Relaxed structures: Fd-3m La2Zr2O7(110) on F-43m SiC(110)

1 cell of La2Zr2O7(110) on 6 of SiC(110), with [1-10] along [1-1-1]; the film is strained by −1.2% and −1.2% in the plane and +1.1% along its normal. The learned potential PET-MAD placed the film on the substrate, for up to three pairs of terminations. DFT then relaxed up to 6 Å on each side of the interface, with the rest of the substrate held and the rest of the film rigid, and the same atoms of each slab alone.

The strained slab of Fd-3m La2Zr2O7(110) alone (20 La, 70 O and 20 Zr atoms), relaxed in r2SCAN+rVV10:
110
Lattice="6.1523 4.3503 0 -6.1523 8.7007 0 0 0 33.6" pbc="T T F"
O 0.736 4.944 7.003
O 3.525 6.918 7.002
La -1.806 4.962 7.215
Zr 1.496 6.824 7.33
O -0.592 7.227 7.574
O 1.812 8.929 7.572
O -2.981 6.63 8.73
La 1.367 3.696 9.012
La 4.489 5.903 9.013
O -0.657 9.867 9.044
O 0.743 1.365 9.099
O 3.621 3.82 9.126
O -1.075 3.935 9.062
O 1.887 6.274 9.167
Zr -1.562 8.054 9.163
Zr 1.356 10.118 9.162
O -2.721 8.988 10.638
O 0.86 11.522 10.636
O -0.684 7.122 10.683
O 1.943 8.979 10.682
Zr -4.804 9.209 10.902
La -1.714 11.363 10.91
La -1.621 4.708 11.128
Zr 1.412 6.944 11.086
O 1.877 2.457 11.38
O 0.856 5.004 11.371
O 5.485 5.01 11.379
O 3.426 6.821 11.371
O -0.664 3.354 12.943
Zr 1.378 3.728 12.945
O 3.421 4.099 12.949
O -2.457 5.891 12.946
Zr 4.455 5.902 12.944
O 0.888 7.691 12.945
La -1.699 8.08 12.945
O -4.286 8.467 12.946
O -0.938 10.267 12.945
La 1.378 10.254 12.945
O 1.884 2.466 14.548
O 0.875 4.992 14.546
O 5.48 5.003 14.544
O 3.431 6.805 14.545
La -1.697 4.815 14.871
Zr 1.379 6.99 14.871
Zr -4.773 9.168 14.872
La -1.698 11.342 14.872
O -0.675 7.177 15.197
O -2.719 8.98 15.198
O 1.883 8.99 15.197
O 0.88 11.519 15.2
O 0.888 1.165 16.798
O -0.938 3.741 16.798
La 1.378 3.728 16.798
O 3.696 3.716 16.799
La 4.454 5.905 16.798
O -2.731 6.275 16.802
O 1.867 6.292 16.799
Zr -1.697 8.077 16.797
O -0.664 9.88 16.796
Zr 1.378 10.253 16.798
O -0.672 7.178 18.397
O -2.721 8.98 18.398
O 1.884 8.991 18.401
O 0.875 11.517 18.399
La -1.698 4.816 18.725
Zr 1.38 6.993 18.725
Zr -4.773 9.165 18.724
La -1.697 11.34 18.723
O 1.883 2.465 19.05
O 5.478 5.002 19.05
O 0.88 4.993 19.052
O 3.433 6.805 19.05
O -0.664 3.354 20.649
Zr 4.455 5.902 20.65
Zr 1.378 3.728 20.651
O 3.421 4.099 20.654
O -2.457 5.891 20.652
O 0.888 7.691 20.65
La -1.699 8.08 20.651
O -4.286 8.467 20.652
O -0.938 10.267 20.651
La 1.378 10.254 20.651
O 1.877 2.455 22.202
O 0.852 5.003 22.223
O 5.491 5.01 22.199
O 3.429 6.825 22.218
La -1.613 4.693 22.46
Zr 1.414 6.944 22.507
Zr -4.807 9.213 22.693
La -1.713 11.363 22.692
O -0.679 7.131 22.898
O 1.935 8.979 22.901
O -2.728 8.988 22.962
O 0.865 11.53 22.97
O 3.611 3.835 24.449
O 1.889 6.277 24.42
Zr -1.556 8.047 24.423
Zr 1.359 10.109 24.426
O 0.732 1.383 24.491
O -1.101 3.966 24.539
O -0.655 9.865 24.539
La 1.362 3.702 24.577
La 4.49 5.909 24.585
O -2.978 6.626 24.855
O -0.584 7.227 26.014
O 1.814 8.923 26.019
Zr 1.497 6.827 26.26
La -1.808 4.979 26.381
O 0.75 4.937 26.593
O 3.528 6.898 26.597
